Relaxed structures: Im-3m Li(110) on I4/mmm TiGa3(112)

6 cells of Li(110) on 2 of TiGa3(112), with [1-10] along [11-1]; the film is strained by +3.8% and +1.8% in the plane and −1.6% along its normal. The learned potential PET-MAD placed the film on the substrate, for up to three pairs of terminations. DFT then relaxed up to 6 Å on each side of the interface, with the rest of the substrate held and the rest of the film rigid, and the same atoms of each slab alone.

The interface (Ga36Li30Ti12), relaxed in r2SCAN+rVV10:
78
Lattice="5.0985 0 0 0 10.6087 0 0 0 38.4" pbc="T T F"
Ga 2.996 5.298 7.561
Ga 2.996 10.602 7.561
Ga 0.688 1.393 7.69
Ga 0.685 3.911 7.693
Ga 0.688 6.697 7.69
Ga 0.685 9.216 7.693
Ti 3.322 2.646 7.856
Ti 3.322 7.95 7.856
Ti 4.629 5.303 9.881
Ti 4.629 10.607 9.881
Ga 2.115 1.322 9.963
Ga 4.713 2.65 10.014
Ga 2.117 3.979 9.965
Ga 2.115 6.627 9.963
Ga 4.713 7.954 10.014
Ga 2.117 9.283 9.965
Ga 0.96 0 12.223
Ga 3.509 1.326 12.223
Ti 0.96 2.652 12.223
Ga 3.509 3.978 12.223
Ga 0.96 5.304 12.223
Ga 3.509 6.63 12.223
Ti 0.96 7.957 12.223
Ga 3.509 9.283 12.223
Ti 2.341 0.002 14.462
Ga 4.894 1.32 14.504
Ga 2.354 2.653 14.511
Ga 4.895 3.987 14.505
Ti 2.341 5.304 14.462
Ga 4.895 6.625 14.489
Ga 2.337 7.958 14.508
Ga 4.895 9.29 14.488
Ga 3.636 10.6 16.75
Ga 1.186 1.325 16.769
Ti 3.786 2.654 16.809
Ga 1.185 3.984 16.769
Ga 3.635 5.317 16.75
Ga 1.144 6.655 16.774
Ti 3.716 7.959 16.793
Ga 1.144 9.263 16.773
Ti 5.084 5.335 18.89
Ti 5.086 10.585 18.89
Ga 2.744 1.276 19.076
Ga 2.743 4.034 19.074
Ga 2.391 6.602 19.077
Ga 2.392 9.318 19.074
Ga 0.404 2.656 19.181
Ga 4.645 7.961 19.412
Li 3.909 2.662 21.223
Li 1.277 7.966 21.229
Li 1.37 0.946 21.314
Li 1.376 4.384 21.312
Li 3.766 6.129 21.37
Li 3.759 9.807 21.366
Li 3.943 0.945 23.757
Li 1.428 2.666 23.838
Li 3.944 4.384 23.757
Li 1.341 6.189 23.774
Li 3.865 7.971 23.774
Li 1.339 9.75 23.773
Li 1.401 0.897 26.208
Li 3.95 2.665 26.208
Li 1.401 4.433 26.208
Li 3.95 6.201 26.208
Li 1.401 7.969 26.208
Li 3.95 9.737 26.208
Li 3.948 0.898 28.6
Li 1.399 2.666 28.6
Li 3.948 4.434 28.6
Li 1.399 6.203 28.6
Li 3.948 7.971 28.6
Li 1.399 9.739 28.6
Li 1.391 0.899 30.941
Li 3.94 2.667 30.941
Li 1.391 4.436 30.941
Li 3.94 6.204 30.941
Li 1.391 7.972 30.941
Li 3.94 9.74 30.941

The strained slab of Im-3m Li(110) alone (Li30), relaxed in r2SCAN+rVV10:
30
Lattice="5.0985 0 0 0 10.6087 0 0 0 23.04" pbc="T T F"
Li 1.395 0.898 6.79
Li 3.945 2.666 6.79
Li 1.395 4.434 6.79
Li 3.945 6.202 6.79
Li 1.395 7.97 6.79
Li 3.945 9.738 6.79
Li 3.952 0.896 9.13
Li 1.403 2.664 9.13
Li 3.952 4.432 9.13
Li 1.403 6.2 9.13
Li 3.952 7.969 9.13
Li 1.403 9.737 9.13
Li 1.406 0.894 11.517
Li 3.955 2.662 11.517
Li 1.406 4.43 11.517
Li 3.955 6.198 11.517
Li 1.406 7.967 11.517
Li 3.955 9.735 11.517
Li 3.953 0.896 13.909
Li 1.404 2.664 13.909
Li 3.953 4.432 13.909
Li 1.404 6.2 13.909
Li 3.953 7.968 13.909
Li 1.404 9.736 13.909
Li 1.397 0.897 16.25
Li 3.946 2.665 16.25
Li 1.397 4.433 16.25
Li 3.946 6.201 16.25
Li 1.397 7.969 16.25
Li 3.946 9.737 16.25
